Relaxed structures: P63/mmc MoTe2(0001) on R-3 CrCl3(0001)

3 cells of MoTe2(0001) on 1 of CrCl3(0001), with [1-100] along [2-1-10]; the film is strained by −3.1% and −3.1% in the plane and +2.6% along its normal. The learned potential PET-MAD placed the film on the substrate, for up to three pairs of terminations. DFT then relaxed up to 6 Å on each side of the interface, with the rest of the substrate held and the rest of the film rigid, and the same atoms of each slab alone.

The interface (24 Cl, 8 Cr, 12 Mo and 24 Te atoms), relaxed in r2SCAN+rVV10:
68
Lattice="5.9515 0 0 2.9758 5.1542 0 0 0 64" pbc="T T F"
Cl 1.925 0.096 7.642
Cl 4.906 1.619 7.642
Cl 2.096 3.439 7.642
Cr 0 0 8.975
Cr 2.976 1.718 8.971
Cl 4.021 0.099 10.304
Cl 1.051 1.622 10.304
Cl 3.855 3.433 10.304
Cl 5.072 1.721 13.376
Cl 7.877 3.532 13.376
Cl 4.906 5.055 13.376
Cr 0 0 14.705
Cr 5.952 3.436 14.71
Cl 6.831 1.715 16.039
Cl 4.021 3.535 16.039
Cl 7.002 5.059 16.039
Cl 2.096 0.003 19.11
Cl 4.901 1.814 19.11
Cl 1.93 3.337 19.11
Cr 2.976 1.718 20.444
Cr 5.952 3.436 20.439
Cl 6.997 1.817 21.773
Cl 4.027 3.34 21.773
Cl 6.831 5.151 21.773
Cl 1.925 0.096 24.845
Cl 4.906 1.619 24.845
Cl 2.096 3.439 24.845
Cr 0 0 26.179
Cr 2.976 1.718 26.174
Cl 4.021 0.099 27.508
Cl 1.051 1.622 27.508
Cl 3.855 3.433 27.508
Te 2.95 1.708 30.964
Te 5.923 3.425 30.965
Te 8.901 5.145 30.964
Mo 6.914 1.708 32.799
Mo 3.936 3.427 32.798
Mo 6.913 5.144 32.799
Te 2.948 1.707 34.63
Te 5.923 3.425 34.63
Te 8.9 5.144 34.63
Te 6.897 1.709 38.172
Te 3.921 3.427 38.172
Te 6.897 5.145 38.172
Mo 2.927 1.71 40.008
Mo 5.903 3.428 40.008
Mo 8.879 5.146 40.008
Te 6.896 1.71 41.846
Te 3.921 3.428 41.846
Te 6.896 5.146 41.846
Te 2.933 1.71 45.479
Te 5.909 3.428 45.479
Te 8.884 5.146 45.479
Mo 6.902 1.709 47.316
Mo 3.926 3.427 47.316
Mo 6.902 5.145 47.316
Te 2.933 1.708 49.154
Te 5.909 3.426 49.154
Te 8.884 5.144 49.154
Te 6.896 1.701 52.692
Te 3.921 3.419 52.692
Te 6.896 5.138 52.692
Mo 2.928 1.704 54.528
Mo 5.904 3.422 54.528
Mo 8.879 5.14 54.528
Te 6.897 1.701 56.358
Te 3.921 3.419 56.358
Te 6.897 5.137 56.358

The strained slab of P63/mmc MoTe2(0001) alone (12 Mo and 24 Te atoms), relaxed in r2SCAN+rVV10:
36
Lattice="5.9515 0 0 2.9758 5.1542 0 0 0 38.4" pbc="T T F"
Te 2.935 1.701 6.503
Te 5.911 3.419 6.503
Te 8.886 5.137 6.503
Mo 6.9 1.701 8.333
Mo 3.924 3.419 8.332
Mo 6.9 5.138 8.333
Te 2.934 1.7 10.169
Te 5.91 3.418 10.169
Te 8.886 5.136 10.169
Te 6.897 1.709 13.71
Te 3.921 3.427 13.71
Te 6.897 5.145 13.71
Mo 2.927 1.71 15.547
Mo 5.903 3.428 15.547
Mo 8.879 5.146 15.547
Te 6.896 1.71 17.385
Te 3.921 3.428 17.385
Te 6.896 5.146 17.385
Te 2.933 1.71 21.018
Te 5.909 3.428 21.018
Te 8.884 5.146 21.018
Mo 6.902 1.709 22.855
Mo 3.926 3.427 22.855
Mo 6.902 5.145 22.855
Te 2.933 1.708 24.692
Te 5.909 3.426 24.692
Te 8.884 5.144 24.692
Te 6.896 1.701 28.23
Te 3.921 3.419 28.23
Te 6.896 5.138 28.23
Mo 2.928 1.704 30.067
Mo 5.904 3.422 30.067
Mo 8.879 5.14 30.067
Te 6.897 1.701 31.897
Te 3.921 3.419 31.897
Te 6.897 5.137 31.897
